Relaxed structures: La2Sc2Ge2N

In La2Sc2Ge2N, a fraction x of the N atoms was replaced by C. Every composition used one cell of 14 atoms with 2 of these sites, and the atoms and the lattice relaxed.

La2Sc2Ge2N (I4/mmm), relaxed in PBEsol (VASP):
{"group": "I4/mmm", "cell": {"a": 4.358, "c": 15.797}, "sites": [["Ge", "4e", 0, 0, 0.3753], ["La", "4e", 0, 0, 0.1674], ["N", "2a", 0, 0, 0], ["Sc", "4c", 0, 0.5, 0]]}

La4Sc4Ge4CN (Cmmm), relaxed in PBEsol (VASP):
{"group": "Cmmm", "cell": {"a": 6.226, "b": 15.795, "c": 6.226}, "sites": [["C", "2a", 0, 0, 0], ["Ge", "4i", 0, 0.376, 0], ["Ge", "4j", 0, 0.125, 0.5], ["La", "4i", 0, 0.1656, 0], ["La", "4j", 0, 0.3336, 0.5], ["N", "2c", 0, 0.5, 0.5], ["Sc", "8o", 0.2482, 0.5, 0.252]]}

La2Sc2Ge2C (I4/mmm), relaxed in r2SCAN (VASP):
{"group": "I4/mmm", "cell": {"a": 4.496, "c": 16.017}, "sites": [["C", "2a", 0, 0, 0], ["Ge", "4e", 0, 0, 0.375], ["La", "4e", 0, 0, 0.1641], ["Sc", "4c", 0, 0.5, 0]]}

La2Sc2Ge2C (I4/mmm), relaxed in PBEsol (VASP):
{"group": "I4/mmm", "cell": {"a": 4.448, "c": 15.79}, "sites": [["C", "2a", 0, 0, 0], ["Ge", "4e", 0, 0, 0.3759], ["La", "4e", 0, 0, 0.1652], ["Sc", "4c", 0, 0.5, 0]]}
